Relaxed surfaces of Ni5Pt2 (C2/m)

Miller indices refer to the conventional cell with roughly a = 8.1 Å, b = 3.7 Å, c = 5.8 Å, beta = 98.7°. A slab's termination, or an adsorbate's site, needn't be the most stable one. Unless it was free, the lattice is the bulk crystal's, which may come from another functional.

A (31-1) slab (20 Ni and 8 Pt atoms, net moment 18.2 μB), relaxed in RPBE:
28
Lattice="6.8926 0 0 -3.4454 6.0344 0 0 0 20.7221" pbc="T T F"
Pt -1.426 4.354 7.115
Ni 2.479 0.89 7.192
Pt 4.921 1.688 7.169
Ni 0.522 2.62 7.187
Ni 2.912 3.444 7.224
Ni 1.015 5.165 7.234
Ni 3.424 6.019 7.193
Ni 5.341 0.28 9.32
Pt 0.995 1.212 9.256
Ni 3.442 2.011 9.332
Ni -1.017 2.889 9.295
Ni 1.438 3.778 9.271
Pt 3.878 4.573 9.347
Ni -0.477 5.512 9.271
Ni 3.858 0.628 11.39
Ni 1.96 2.359 11.402
Pt -0.023 4.101 11.375
Ni -2.02 5.784 11.427
Pt -0.587 1.427 11.466
Ni 4.333 3.162 11.451
Ni 2.418 4.895 11.451
Ni 6.778 0.019 13.535
Ni 4.822 1.749 13.53
Ni 0.431 2.655 13.529
Ni 2.84 3.509 13.488
Ni 0.944 5.23 13.498
Pt 2.379 0.952 13.553
Pt -1.611 4.32 13.607

A (31-1) slab with H added as an adsorbate (1 H, 20 Ni and 8 Pt atoms, net moment 17.6 μB), relaxed in RPBE with the first 14 atoms held:
29
Lattice="6.8926 0 0 -3.4454 6.0344 0 0 0 20.7221" pbc="T T F"
Ni 2.479 0.89 5.942
Pt 4.921 1.688 5.919
Ni 0.522 2.62 5.937
Pt -1.426 4.354 5.865
Ni 3.424 6.019 5.943
Ni 2.912 3.444 5.974
Ni 1.015 5.165 5.984
Pt 0.995 1.212 8.006
Ni -1.017 2.889 8.045
Ni 1.438 3.778 8.021
Ni -0.477 5.512 8.021
Ni 5.341 0.28 8.07
Ni 3.442 2.011 8.082
Pt 3.878 4.573 8.097
Ni 3.857 0.633 10.135
Ni 1.962 2.364 10.145
Pt -0.02 4.11 10.127
Pt -0.585 1.431 10.213
Ni 4.337 3.155 10.204
Ni 2.422 4.897 10.195
Ni -2.03 5.783 10.179
Ni 2.856 3.49 12.232
Ni 6.794 0.019 12.318
Pt 2.362 0.953 12.29
Ni 4.831 1.744 12.318
Ni 0.449 2.671 12.272
Pt -1.604 4.315 12.346
Ni 0.942 5.224 12.268
H 5.339 0.295 13.144

A (31-1) slab with H added as an adsorbate (1 H, 20 Ni and 8 Pt atoms, net moment 17.7 μB), relaxed in RPBE with the first 14 atoms held:
29
Lattice="6.8926 0 0 -3.4454 6.0344 0 0 0 20.7221" pbc="T T F"
Ni 2.479 0.89 5.942
Pt 4.921 1.688 5.919
Ni 0.522 2.62 5.937
Pt -1.426 4.354 5.865
Ni 3.424 6.019 5.943
Ni 2.912 3.444 5.974
Ni 1.015 5.165 5.984
Pt 0.995 1.212 8.006
Ni -1.017 2.889 8.045
Ni 1.438 3.778 8.021
Ni -0.477 5.512 8.021
Ni 5.341 0.28 8.07
Ni 3.442 2.011 8.082
Pt 3.878 4.573 8.097
Ni 3.858 0.627 10.136
Pt -0.024 4.101 10.125
Pt -0.587 1.424 10.216
Ni 1.962 2.364 10.152
Ni 4.328 3.16 10.202
Ni 2.417 4.894 10.186
Ni -2.024 5.783 10.174
Ni 6.784 0.015 12.314
Pt 2.377 0.952 12.288
Ni 4.81 1.768 12.274
Ni 0.42 2.633 12.275
Ni 2.841 3.517 12.278
Ni 0.937 5.229 12.277
Pt -1.582 4.319 12.351
H 2.358 4.931 13.155

A (31-1) slab with H added as an adsorbate (1 H, 20 Ni and 8 Pt atoms, net moment 17.8 μB), relaxed in RPBE with the first 14 atoms held:
29
Lattice="6.8926 0 0 -3.4454 6.0344 0 0 0 20.7221" pbc="T T F"
Ni 2.479 0.89 5.942
Pt 4.921 1.688 5.919
Ni 0.522 2.62 5.937
Pt -1.426 4.354 5.865
Ni 3.424 6.019 5.943
Ni 2.912 3.444 5.974
Ni 1.015 5.165 5.984
Pt 0.995 1.212 8.006
Ni -1.017 2.889 8.045
Ni 1.438 3.778 8.021
Ni -0.477 5.512 8.021
Ni 5.341 0.28 8.07
Ni 3.442 2.011 8.082
Pt 3.878 4.573 8.097
Ni 3.858 0.624 10.132
Pt -0.037 4.096 10.134
Pt -0.585 1.419 10.216
Ni 1.961 2.365 10.15
Ni 4.331 3.157 10.199
Ni 2.411 4.892 10.191
Ni -2.02 5.783 10.173
Ni 0.932 5.234 12.242
Ni 6.771 0.02 12.295
Pt 2.39 0.963 12.288
Ni 4.833 1.73 12.276
Ni 0.438 2.649 12.273
Ni 2.826 3.507 12.257
Pt -1.579 4.313 12.396
H 3.795 4.627 13.261
